Relaxed structures: amorphous Hf50Lu39Si11 oxynitride with 47% N

A learned potential made each cell by melting and quenching, and DFT then relaxed it at 0 K.

A cell of the glass, with its volume free (Hf21Lu16N28O32Si4), relaxed in r2SCAN+rVV10:
101
Lattice="11.1171 0 0 0 11.1171 0 0 0 11.1171" pbc="T T T"
Lu 7.495 8.88 0.149
O 2.681 7.753 0.211
O 5.418 9.493 0.574
Hf 4.803 0.23 0.812
Hf 9.212 0.389 0.843
O 0.293 4.343 0.79
N 8.699 4.447 0.998
Lu 4.715 7.57 1.04
N 10.935 1.576 1.112
N 3.369 5.077 1.13
N 2.78 0.538 1.341
O 11.037 6.972 1.358
O 7 7.288 1.445
Lu 7.058 3.035 1.724
Hf 1.9 6.696 1.774
Lu 1.978 3.424 1.962
O 8.366 10.02 2.06
N 5.962 0.861 2.314
Hf 10.109 5.1 2.404
O 8.607 1.523 2.465
Si 4.464 5.026 2.473
N 6.183 5.052 2.457
Si 7.215 6.419 2.827
Lu 10.4 8.512 2.849
N 1.738 8.441 2.925
O 3.87 6.571 2.965
Hf 1.963 10.535 2.993
O 1.107 5.22 3.103
O 3.929 3.646 3.194
N 8.926 6.574 3.205
Hf 10.634 1.651 3.328
N 11.039 10.656 3.357
Hf 7.58 0.275 3.689
Lu 4.522 1.667 3.79
N 9.881 3.641 3.81
N 1.321 2.389 3.99
N 6.678 7.278 4.134
N 3.093 0.029 4.572
Lu 2.775 7.471 4.607
N 6.767 2.028 4.663
O 9.305 1.066 4.885
O 10.391 8.098 5.023
O 4.541 8.569 5.056
O 7.986 9.804 5.082
Hf 8.555 3.13 5.325
Lu 0.54 4.344 5.306
Hf 8.449 7.072 5.274
Si 5.54 7.301 5.286
O 4.522 6.064 5.491
Lu 10.242 10.295 5.561
O 1.486 6.289 5.654
Hf 2.078 1.619 5.756
O 4.164 2.324 5.795
N 8.215 5.097 5.812
Lu 3.916 9.998 6.438
Hf 6.054 1.828 6.597
O 6.475 7.683 6.626
N 0.414 0.615 6.741
O 10.14 3.167 6.681
Lu 3.949 4.372 6.699
N 1.961 3.427 6.855
Hf 0.254 7.341 6.858
N 1.527 9.107 6.963
N 5.761 11.021 6.995
Hf 7.307 9.75 7.073
N 9.253 7.246 7.27
O 2.823 0.417 7.419
O 0.028 5.359 7.383
N 7.854 2.277 7.569
N 9.141 10.485 7.601
Hf 9.05 5.181 7.683
Si 1.375 10.678 7.718
Hf 9.804 1.38 7.791
N 5.138 3.08 8.188
O 4.204 5.82 8.243
O 4.182 8.693 8.329
Hf 0.977 3.74 8.644
Hf 5.538 7.272 8.567
Lu 3.911 1.494 8.924
N 7.466 4.931 9.031
O 0.288 7.715 9.011
Lu 9.453 8.719 8.97
O 7.145 8.8 8.954
Hf 6.841 2.975 9.318
N 10.908 1.975 9.427
Lu 2.288 8.484 9.351
N 1.525 10.566 9.44
O 10.178 4.474 9.457
O 1.748 5.32 9.639
N 2.462 2.651 10.044
Lu 3.888 4.71 10.134
O 5.447 1.145 10.316
Lu 10.943 6.184 10.448
N 5.527 6.651 10.468
O 8.816 7.131 10.501
Hf 1.319 1.069 10.711
O 9.268 10.018 10.685
O 8.253 1.893 10.926
Hf 7.309 5.638 10.928
Hf 9.972 3.161 11.004
O 6.048 3.824 11.06

A cell of the glass, with its volume free (Hf20Lu16N28O32Si5), relaxed in r2SCAN+rVV10:
101
Lattice="10.9977 0 0 0 10.9977 0 0 0 10.9977" pbc="T T T"
O 7.14 6.439 0.152
O 8.239 1.463 0.303
O 10.729 1.456 0.489
N 6.71 9.724 0.474
N 5.703 1.87 0.573
N 8.191 4.049 0.555
Hf 0.424 5.796 0.578
Lu 8.397 8.176 0.859
N 4.746 4.81 1.063
O 3.988 7.94 1.087
O 1.556 9.964 1.178
Hf 10.568 10.574 1.546
Hf 6.932 0.597 1.61
O 2.688 1.846 1.61
N 0.181 3.91 1.642
Hf 9.323 2.877 1.749
O 1.619 6.681 1.829
Hf 4.516 2.917 1.925
Lu 6.904 5.346 2.047
Hf 5.487 8.884 2.102
N 9.992 8.729 2.331
N 4.506 10.695 2.3
Lu 3.679 6.196 2.55
O 9.024 0.886 2.712
N 7.093 7.522 2.73
Hf 2.549 10.832 2.777
Hf 1.383 2.919 2.978
O 0.6 0.961 3.217
N 5.955 2.219 3.247
O 3.038 4.055 3.209
O 6.918 10.205 3.242
N 8.511 3.975 3.346
Lu 0.57 7.703 3.459
O 5.557 5.394 3.752
O 4.577 8.093 3.947
Lu 8.507 8.861 3.86
O 2.029 9.216 3.919
Lu 5.471 0.422 4.252
O 2.381 6.536 4.27
O 3.207 0.852 4.499
Hf 9.897 0.872 4.8
N 0.799 3.672 4.808
Lu 6.452 3.721 4.762
Hf 9.85 4.53 4.784
N 10.069 6.638 4.779
Lu 6.168 7.015 4.956
O 9.93 9.907 5.103
Hf 2.522 4.811 5.371
Hf 3.091 8.17 5.427
O 4.297 4.019 5.66
O 9.405 2.671 5.784
O 8.009 0.406 5.854
O 7.916 8.067 5.883
Si 3.339 0.457 6.086
N 7.873 5.496 6.136
Si 9.055 6.791 6.138
O 0.36 0.899 6.158
N 5.01 0.416 6.445
N 2.725 9.925 6.562
O 6.596 3.026 6.75
N 2.396 6.6 6.747
N 4.853 7.625 6.813
Hf 0.52 2.791 6.962
Lu 8.841 9.711 6.997
O 2.667 1.58 7.084
O 2.068 4.095 7.3
N 10.365 4.506 7.309
Hf 6.798 1.057 7.389
Hf 8.448 3.825 7.479
O 9.838 7.386 7.482
Lu 4.235 3.204 7.655
Si 3.74 6.662 7.805
Lu 4.617 9.616 7.923
Hf 1.359 10.984 7.995
Lu 0.839 5.838 8.157
N 10.501 10.244 8.329
Lu 6.511 6.603 8.441
N 6.891 10.307 8.448
N 4.639 5.331 8.454
N 8.364 1.993 8.659
N 0.519 1.754 8.849
O 5.567 1.897 8.898
N 7.598 4.766 9.107
O 3.121 7.248 9.248
O 8.007 8.176 9.457
O 5.497 8.325 9.475
Lu 10.176 8.47 9.46
N 2.918 10.284 9.469
Hf 9.777 0.798 9.717
Si 6.794 9.285 9.793
N 3.39 3.017 9.966
Hf 7.092 2.73 10.177
N 1.499 4.962 10.178
Lu 4.166 1.059 10.319
Hf 3.646 4.967 10.273
O 0.864 7.675 10.391
Si 8.224 5.378 10.533
Lu 1.307 2.773 10.638
O 9.617 6.298 10.663
Hf 2.594 8.665 10.725
N 9.586 9.998 10.908

A cell of the glass, with its volume free (Hf20Lu15N27O30Si4), relaxed in r2SCAN+rVV10:
96
Lattice="10.9324 0 0 0 10.9324 0 0 0 10.9324" pbc="T T T"
N 5.606 1.732 0.063
Hf 6.622 7.937 0.464
O 4.01 4.267 0.583
O 6.027 5.915 0.567
Hf 10.045 10.575 0.559
Lu 1.387 3.115 0.701
Hf 6.826 0.168 0.816
N 2.978 9.797 0.812
N 0.983 5.357 0.878
Lu 9.766 6.469 0.921
O 0.295 1.191 1.02
O 10.395 8.668 1.193
O 8.829 4.536 1.3
N 3.016 1.875 1.472
Si 4.661 5.534 1.47
N 3.524 6.807 1.523
Hf 4.846 2.543 1.879
N 6.074 9.249 2.003
N 8.694 10.603 2.133
N 7.872 7.318 2.234
Lu 1.843 0.378 2.476
Lu 3.963 8.719 2.542
N 6.036 0.973 2.6
Hf 1.631 6.249 2.722
N 5.234 4.563 2.755
Lu 7.421 5.12 2.78
O 10.692 6.919 3.078
Hf 9.768 8.815 3.103
Si 6.925 8.347 3.262
Hf 7.899 1.217 3.481
N 0.37 9.935 3.906
O 1.272 1.889 3.99
N 7.609 3.179 4.036
N 3.222 10.233 3.991
O 1.648 4.874 4.169
N 2.267 7.701 4.242
O 5.565 7.96 4.178
Hf 5.038 0.396 4.323
N 4.328 2.292 4.339
N 8.095 8.649 4.581
Si 1.812 9.333 4.603
Hf 2.547 3.148 4.846
O 9.349 0.904 4.924
Hf 5.749 3.863 4.909
O 6.85 5.657 4.866
N 6.905 0.495 5.119
Lu 0.366 0.647 5.601
Lu 4.027 8.174 5.703
O 3.914 4.548 5.827
Lu 1.061 6.392 6.033
Hf 8.298 10.217 5.958
Lu 8.254 2.421 6.147
Hf 7.252 7.125 6.129
N 1.786 9.771 6.28
O 4.849 10.021 6.334
O 2.11 2.086 6.528
O 6.378 3.238 6.691
O 2.762 6.972 7
O 10.036 10.564 7.15
Lu 3.254 0.263 7.187
O 10.155 2.728 7.177
N 5.518 7.004 7.25
O 10.888 7.795 7.274
N 8.427 6.011 7.394
Hf 4.094 5.587 7.508
O 7.677 0.96 7.645
N 7.754 8.912 7.563
N 0.908 4.787 7.725
Hf 9.722 4.58 8.169
Hf 0.934 9.416 8.231
Hf 1.096 2.654 8.268
Lu 5.553 9.281 8.375
O 1.5 0.574 8.649
O 4.784 0.603 8.639
Hf 9.329 7.654 8.584
Lu 6.187 2.24 8.779
O 3.152 9.447 8.788
N 5.112 4.235 8.886
Hf 8.532 10.58 8.887
O 7.992 3.752 9.203
Lu 6.828 5.607 9.191
O 3.219 5.753 9.499
N 10.105 9.464 9.54
N 10.058 5.964 9.617
N 2.576 3.039 9.697
Hf 1.124 5.751 9.719
O 1.363 7.751 9.65
O 10.788 3.217 9.851
Si 3.785 4.202 9.898
O 5.077 7.893 10.026
O 6.876 9.747 10.148
O 8.022 7.233 10.196
Lu 3.451 0.752 10.437
Hf 3.141 8.213 10.493
N 8.53 0.843 10.577
Lu 8.992 2.95 10.886

A cell of the glass, with its volume free (Hf20Lu16N28O32Si5), relaxed in r2SCAN+rVV10:
101
Lattice="11.1905 0 0 0 11.1905 0 0 0 11.1905" pbc="T T T"
Hf 0.583 4.816 0.028
Lu 8.478 4.46 0.195
Lu 11.014 9.897 0.216
Si 3.246 9.199 0.271
O 5.263 6.5 0.435
Lu 2.445 1.308 0.455
O 3.767 10.757 0.476
O 4.046 2.987 0.592
N 2.299 5.712 0.744
Hf 10.276 1.828 0.926
Hf 6.012 2.749 0.92
O 8.198 2.202 0.991
O 7.778 6.524 1.022
O 8.21 9.045 1.004
Lu 7.672 0.019 1.104
N 1.121 3.127 1.087
Si 3.74 6.603 1.173
N 0.55 0.392 1.41
N 3.066 8.127 1.526
O 10.942 8.528 1.75
Hf 2.917 4.015 1.962
O 10.56 5.989 2.099
N 7.105 4.034 2.224
Hf 9.095 7.653 2.209
Hf 6.358 5.902 2.382
O 9.942 3.211 2.454
N 4.232 5.657 2.545
Lu 1.276 7.091 2.536
O 9.198 0.611 2.634
O 6.321 1.382 2.673
O 3.037 2.025 2.768
O 6.135 7.88 3.021
Lu 0.935 2.246 3.248
Hf 8.069 2.354 3.23
Lu 11.016 10.228 3.343
O 8.301 6.257 3.558
Hf 9.921 4.868 3.693
O 9.086 9.016 3.672
N 1.842 4.609 3.799
O 0.928 8.395 4.146
Lu 4.619 1.618 4.18
O 1.01 0.463 4.306
Si 5.585 8.338 4.493
N 4.773 3.763 4.645
Hf 3.69 5.44 4.605
O 5.333 9.96 4.662
N 10.873 3.053 4.879
N 8.274 3.934 4.954
N 4.327 7.387 5.124
N 10.693 5.969 5.312
O 6.982 8.097 5.46
N 8.981 1.36 5.621
Hf 8.643 9.419 5.61
O 10.597 9.961 5.634
Hf 0.943 4.492 5.713
Si 9.438 3.027 5.829
Lu 8.228 6.206 5.792
N 6.219 1.473 5.919
Hf 0.153 7.96 5.909
O 3.555 0.7 6.037
Lu 11.143 0.878 6.045
Lu 6.154 3.738 6.212
N 2.516 5.709 6.418
Hf 5.234 10.83 6.53
Si 7.673 0.99 6.657
N 9.257 7.918 6.893
Hf 3.426 7.561 7.03
N 7.499 10.458 6.966
N 6.627 5.708 7.134
N 1.729 3.021 7.154
N 1.597 8.497 7.24
O 9.975 3.552 7.286
O 4.851 9.013 7.502
Hf 3.25 1.719 7.784
Lu 6.847 8.282 7.813
N 10.728 0.45 8.186
N 4.56 3.398 8.182
Hf 2.858 4.657 8.15
N 7.917 1.562 8.278
N 4.884 0.556 8.434
Lu 1.034 10.06 8.633
Lu 0.084 2.618 8.733
O 3.889 6.357 8.655
Hf 8.879 11.022 8.976
Hf 6.188 2.186 9.14
Lu 5.846 5.452 9.147
Lu 9.57 7.231 9.08
O 2.076 1.123 9.383
O 1.322 4.459 9.431
N 7.445 6.988 9.544
O 10.336 9.196 9.452
N 7.105 9.729 9.767
Hf 5.27 10.635 10.03
N 6.661 3.792 10.385
O 10.221 3.204 10.586
O 10.127 5.87 10.565
O 4.593 8.728 10.561
O 1.836 9.431 10.578
O 9.413 0.227 10.92
N 6.142 1.042 10.909
Hf 6.737 8.042 11.058

A cell of the glass, with its volume free (Hf20Lu16N28O30Si4), relaxed in r2SCAN+rVV10:
98
Lattice="10.9335 0 0 0 10.9335 0 0 0 10.9335" pbc="T T T"
O 8.875 2.657 0.189
Hf 10.236 1.063 0.349
Lu 5.117 10.297 0.257
N 5.928 3.225 0.384
O 3.038 4.094 0.52
O 8.96 5.263 0.615
Si 7.148 7.597 0.565
O 6.394 6.086 0.655
O 3.105 9.454 0.867
O 0.603 4.507 1.04
N 0.786 7.506 1.007
Hf 7.244 1.688 1.07
N 3.328 6.787 1.096
O 0.698 10.683 1.088
N 3.607 1.357 1.226
N 6.04 8.65 1.34
O 8.522 7.912 1.434
O 8.766 0.318 1.616
Lu 1.832 2.737 1.887
Hf 9.636 3.944 1.957
O 10.712 2.239 2.109
Hf 1.726 5.943 2.051
Hf 4.352 7.987 2.338
N 6.021 0.502 2.433
Lu 1.347 9.136 2.382
Lu 6.037 4.722 2.516
Lu 7.61 9.629 2.488
Si 4.577 1.4 2.627
O 7.804 3.085 2.598
O 4.922 2.897 3.336
O 2.189 4.28 3.312
O 10.361 4.655 3.746
N 7.492 5.706 3.735
N 4.698 6.542 3.744
N 3.245 9.027 3.736
O 3.564 0.872 3.851
N 1.349 6.854 3.997
O 0.155 9.464 4.195
Lu 7.567 2.038 4.522
N 6.923 9.03 4.562
Hf 6.411 7.008 4.842
O 9.672 7.504 4.899
Si 0.327 7.903 4.898
Lu 5.015 10.262 4.921
Hf 1.245 4.741 5.086
Hf 9.03 5.504 5.072
Hf 3.31 7.369 5.211
Hf 3.984 2.383 5.325
O 8.803 0.732 5.529
O 5.885 1.21 5.464
Lu 8.922 9.563 5.522
Lu 1.885 10.358 5.56
O 8.333 3.64 5.721
O 2.093 3 5.788
N 2.506 5.77 6.332
O 3.701 9.111 6.347
O 4.985 6.889 6.449
N 1.002 8.345 6.415
N 5.129 3.62 6.503
N 10.699 5.356 6.54
O 7.547 6.304 6.458
N 3.581 0.769 6.655
N 0.463 0.361 6.929
Hf 7.012 4.185 7.227
Lu 9.467 1.622 7.528
Hf 3.994 5.011 7.584
O 9.022 9.238 7.565
Lu 5.682 1.345 7.711
Lu 1.877 1.9 7.743
Hf 1.155 6.648 7.766
O 6.247 10.141 7.884
Si 10.24 4.623 8.054
Lu 6.356 7.338 8.141
N 7.415 2.476 8.228
N 10.932 3.081 8.249
Hf 0.082 9.812 8.241
Hf 3.886 9.959 8.227
O 8.66 4.888 8.411
N 5.83 5.339 8.756
N 3.161 3.57 8.858
N 2.832 6.429 9.111
O 0.406 8.004 9.244
N 2.056 9.892 9.166
Hf 7.906 9.963 9.173
N 0.104 5.516 9.256
N 9.73 0.077 9.44
N 4.169 0.723 9.512
O 4.646 8.611 9.535
N 7.692 8.019 9.902
Hf 1.342 4.031 9.952
Lu 7.557 4.336 10.203
Hf 2.256 7.977 10.408
O 6.943 0.235 10.528
Hf 4.171 2.587 10.5
Lu 4.394 5.64 10.546
N 1.241 1.984 10.553
Lu 9.972 7.009 10.721
Hf 2.268 0.238 10.787

A cell of the glass, with its volume free (Hf20Lu16N28O32Si5), relaxed in r2SCAN+rVV10:
101
Lattice="10.997 0 0 0 10.997 0 0 0 10.997" pbc="T T T"
Lu 1.531 10.878 0.172
Si 9.703 3.152 0.257
N 0.206 4.067 0.316
N 8.947 9.889 0.269
N 6.982 1.419 0.421
O 5.83 4.284 0.634
O 6.161 9.945 0.593
O 0.666 8.932 0.943
O 3.177 5.176 1.069
Lu 4.95 6.424 1.3
O 7.094 6.514 1.269
Hf 9.184 0.732 1.356
Hf 4.181 9.612 1.431
Lu 1.532 6.809 1.505
Si 6.378 0.341 1.565
O 3.343 7.817 1.586
Lu 7.708 8.548 1.576
O 0.027 0.433 1.922
N 9.358 2.853 1.943
N 2.151 2.747 1.969
Lu 7.69 4.483 2.042
O 2.482 10.442 2.101
N 4.899 0.56 2.383
O 9.842 5.604 2.506
Hf 0.305 3.703 2.616
O 5.654 8.411 2.593
N 7.626 10.931 2.775
Hf 3.001 1.234 3.014
Hf 3.375 4.371 2.952
O 0.729 7.772 3.238
Lu 0.625 9.832 3.165
N 1.646 5.232 3.442
O 8.997 8.255 3.37
N 4.904 5.772 3.567
Si 9.324 6.621 3.691
N 6.948 3.339 3.859
O 7.815 6.046 4.015
Lu 5.918 1.506 4.219
N 3.905 2.718 4.171
Hf 5.11 7.737 4.438
N 0.03 2.896 4.545
N 2.119 0.073 4.609
Hf 8.207 10.023 4.615
Hf 1.512 6.841 4.773
Lu 8.817 2.825 4.892
O 3.223 8.161 4.868
O 10.239 10.691 4.894
Hf 6.303 4.956 5.032
O 10.334 6.392 4.981
N 6.278 9.516 5.439
Hf 0.641 1.119 5.527
N 7.754 0.831 5.708
Si 3.826 2.834 5.87
O 0.964 8.571 5.971
O 8.12 4.438 6.22
N 5.788 6.754 6.179
O 8.845 8.62 6.233
Hf 2.594 9.762 6.16
N 4.787 1.525 6.333
O 4.641 4.231 6.283
Lu 0.61 3.959 6.535
O 1.601 5.798 6.482
N 2.3 2.585 6.67
Hf 5.968 0.104 6.98
Lu 9.521 6.44 6.994
Hf 6.974 8.179 7.04
N 9.898 2.134 7.102
Si 8.514 1.106 7.226
Hf 10.603 9.432 7.246
N 1.204 10.991 7.239
O 3.929 10.436 7.646
O 3.324 7.825 7.915
Lu 4.634 5.611 7.988
O 9.158 10.77 7.992
Hf 3.035 1.31 8.197
Lu 8.397 3.687 8.229
N 10.418 4.859 8.239
O 7.812 6.734 8.193
N 7.239 1.578 8.293
Lu 1.618 6.678 8.433
N 10.61 7.83 8.374
N 6.331 9.554 8.452
O 6.31 4.435 8.839
Hf 10.886 1.136 8.86
O 2.855 5.011 9.035
Hf 4.457 8.905 9.176
O 0.188 10.238 9.51
O 4.279 2.336 9.562
N 1.652 1.677 9.651
Lu 7.589 10.856 9.839
O 5.192 7.095 9.963
Lu 7.166 6.071 10.145
Hf 6.062 2.891 10.232
Hf 10.271 5.512 10.157
N 9.694 1.643 10.437
N 8.527 4.231 10.533
O 0.835 6.776 10.482
Hf 10.391 8.617 10.454
N 3.478 9.978 10.54
Lu 2.369 3.599 10.682
O 9.068 7.089 10.758
